Relaxed crystal structures

PbHg2O4 (C2/m), relaxed in HSE06:
{"group": "C2/m", "cell": {"a": 12.461, "b": 3.498, "c": 5.457, "beta": 112.52}, "sites": [["Pb", "2a", 0, 0, 0], ["Hg", "4i", 0.3074, 0, 0.2943], ["O", "4i", 0.1529, 0, 0.3432], ["O", "4i", 0.4401, 0, 0.168]]}

PbHg2O4 (Pbam), relaxed in HSE06:
{"group": "Pbam", "cell": {"a": 6.107, "b": 9.961, "c": 3.387}, "sites": [["Pb", "2a", 0, 0, 0], ["Hg", "4h", 0.0747, 0.3277, 0.5], ["O", "4h", 0.2368, 0.0137, 0.5], ["O", "4g", 0.4339, 0.2923, 0]]}
